Relaxed structures from a DFT study of a Si dangling bond (backed by two Si and one Ge, a model of the Pb1 centre) near the interface of SiO2 on Si0.75Ge0.25(001) strained to Si

They can include metastable forms and reference structures, such as a clean host or a free molecule. Learned potentials proposed many of the starting structures, and made any amorphous part.

A reaction's end (Ge20H8O69Si113), relaxed in HSE06:
210
Lattice="10.8886 0 0 0 10.8886 0 0.5327 0.1803 30.2467" pbc="T T T"
O 2.824 8.195 0.171
O 8.326 2.717 0.269
Si 4.409 4.128 0.64
Si 1.667 7.1 0.606
Si 3.942 9.318 0.643
Si 1.288 1.275 0.713
Si 7.25 1.571 0.769
Si 9.444 3.782 0.849
Si 7.466 7.383 0.778
Si 9.155 9.113 0.755
Si 2.825 5.424 1.857
Si 2.823 0.033 1.978
Si 8.327 5.527 1.981
Si 0.102 8.203 1.97
Si 5.589 8.206 1.95
Si 5.681 2.772 2.053
Si 8.294 10.855 2.097
Si 0.055 2.607 2.177
Si 4.214 1.406 3.322
Si 1.51 4.071 3.315
Si 4.212 6.782 3.265
Si 1.474 9.55 3.348
Si 7.001 4.151 3.397
Si 9.706 6.81 3.378
Si 6.859 9.554 3.408
Si 9.617 1.282 3.518
Si 2.881 2.763 4.707
Ge 5.538 5.449 4.743
Si 2.877 8.174 4.654
Si 8.303 8.191 4.706
Si 8.316 2.76 4.774
Ge 0.148 5.411 4.755
Ge 0.126 10.822 4.838
Ge 5.511 10.915 4.783
Ge 1.523 1.398 6.145
Ge 1.542 6.835 6.126
Ge 6.95 6.843 6.141
Si 4.158 9.504 6.136
Ge 6.935 1.413 6.169
Si 4.194 4.08 6.153
Si 9.666 4.061 6.172
Si 9.612 9.479 6.187
Si 11.017 2.729 7.549
Si 5.552 2.761 7.541
Si 2.874 5.448 7.535
Si 8.309 5.431 7.512
Si 5.547 8.198 7.52
Si 11.007 8.155 7.522
Si 2.849 10.875 7.524
Si 8.296 10.888 7.538
Si 4.189 1.384 8.859
Si 9.639 1.373 8.905
Si 1.517 4.071 8.883
Si 6.954 4.085 8.887
Si 4.207 6.835 8.899
Si 9.655 6.794 8.869
Si 1.481 9.515 8.874
Si 6.919 9.538 8.883
Si 8.298 8.165 10.203
Si 2.886 2.741 10.254
Si 8.301 2.748 10.278
Ge 5.577 5.441 10.275
Ge 11.007 5.408 10.258
Si 2.851 8.203 10.261
Ge 5.528 10.914 10.257
Ge 10.997 10.862 10.279
Si 9.597 9.474 11.628
Ge 1.537 1.372 11.662
Ge 6.893 1.42 11.693
Si 4.221 4.07 11.675
Si 9.656 4.066 11.687
Ge 1.515 6.796 11.663
Ge 6.979 6.835 11.68
Si 4.164 9.571 11.666
Si 11.041 2.722 13.024
Si 2.917 5.433 13.05
Si 10.936 8.111 12.993
Si 5.553 8.239 12.976
Si 8.228 10.821 12.969
Si 5.533 2.787 13.145
Si 8.335 5.433 13.076
Si 2.86 10.906 13.118
Si 9.614 1.291 14.224
Si 1.422 9.437 14.301
Si 1.556 4.057 14.381
Si 4.268 6.889 14.352
Si 6.876 9.528 14.405
Si 4.18 1.423 14.542
Si 6.975 4.139 14.479
Si 9.642 6.806 14.475
Si 10.894 10.755 15.566
Si 8.375 2.652 15.661
Si 2.808 8.16 15.681
Ge 11.092 5.416 15.779
Ge 5.771 5.746 15.823
Si 8.256 8.214 15.78
Si 3.015 2.975 15.924
Ge 5.578 10.918 15.879
O 1.056 0.876 16.313
Si 10.071 3.625 16.938
Si 7.302 1.168 17.115
Si 4.204 4.602 17.057
Si 1.813 6.574 17.094
Si 3.959 9.614 17.075
Si 9.406 9.754 17.057
Si 0.798 2.018 17.43
O 2.305 2.631 17.417
Ge 6.931 7.184 17.49
O 3.025 5.606 17.62
O 8.368 10.909 17.61
H 3.027 10.541 17.77
O 5.024 3.985 18.32
H 9.627 4.009 18.289
O 6.812 2.03 18.408
O 1.094 7.213 18.404
O 9.99 8.963 18.369
Si 5.335 8.577 18.604
O 11.187 1.266 18.77
Si 6.326 3.418 19.078
O 7.549 4.487 19.127
Si 10.63 7.684 19.137
O 9.587 6.433 19.182
Si 8.011 6.036 19.372
O 5.928 9.87 19.443
O 4.755 7.555 19.757
Si 10.916 1.275 20.357
O 5.856 3.118 20.577
O 11.048 8.171 20.619
O 9.331 1.22 20.735
O 0.673 2.633 20.91
Si 5.635 10.433 20.937
O 4.643 0.813 20.991
O 7.748 6.328 20.96
O 0.694 10.807 20.953
O 3.269 3.009 21.186
Si 4.716 2.369 21.431
Si 4.568 7.698 21.363
O 1.598 4.987 21.648
Si 10.925 9.464 21.579
O 7.034 10.92 21.551
O 3.049 7.285 21.72
Si 8.588 0.271 21.83
Si 1.807 3.369 21.78
O 4.925 9.23 21.765
O 9.344 9.73 21.817
O 5.54 6.723 22.194
Si 7.025 6.135 22.402
Si 2.335 6.103 22.557
O 6.965 4.581 22.867
O 5.196 2.556 22.965
O 0.762 9.186 22.983
O 8.732 0.941 23.283
O 1.601 2.812 23.278
O 3.476 5.284 23.357
H 10.208 3.743 23.649
O 7.738 6.974 23.59
O 1.341 6.733 23.652
Si 6.187 3.515 23.814
H 9.601 4.162 23.75
H 2.031 3.237 24.024
Si 0.664 8.101 24.17
O 10.028 7.78 24.51
O 7.192 2.568 24.644
Si 8.078 1.219 24.723
O 5.321 4.352 24.894
Si 3.915 5.131 24.892
Si 8.589 7.248 24.938
O 7.167 10.826 25.159
O 2.732 4.225 25.542
O 1.38 8.677 25.477
O 4.054 6.577 25.577
O 9.302 1.465 25.746
O 8.727 5.854 25.764
O 7.944 8.396 25.888
O 5.429 8.841 25.965
H 2.843 10.636 26.117
Si 6.869 9.578 26.156
O 0.751 2.701 26.392
Si 4.534 7.674 26.665
Si 2.144 9.467 26.659
Si 2.023 3.585 26.844
Si 10.144 2.254 26.867
O 9.355 3.634 27.213
Si 8.968 5.213 27.23
O 3.232 8.414 27.28
O 3.114 2.65 27.575
O 5.294 4.171 27.662
O 6.908 10.206 27.655
O 1.61 4.796 27.816
O 5.388 6.851 27.778
O 1.073 9.971 27.765
O 10.177 6.046 27.944
O 5.355 1.468 27.995
O 10.334 1.199 28.089
O 7.598 5.385 28.06
Si 4.561 2.847 28.259
Si 6.018 5.466 28.338
Si 6.146 0.254 28.732
Si 0.575 5.545 28.798
Si 11.015 10.785 28.791
O 9.92 9.765 29.424
O 1.389 6.736 29.524
H 7.72 7.323 29.592
O 5.108 10.214 29.558
O 7.218 0.956 29.707
O 4.402 3.156 29.841
O 10.912 4.476 29.865
O 5.77 5.381 29.943
H 2.377 2.404 29.997
O 0.964 0.369 30.083
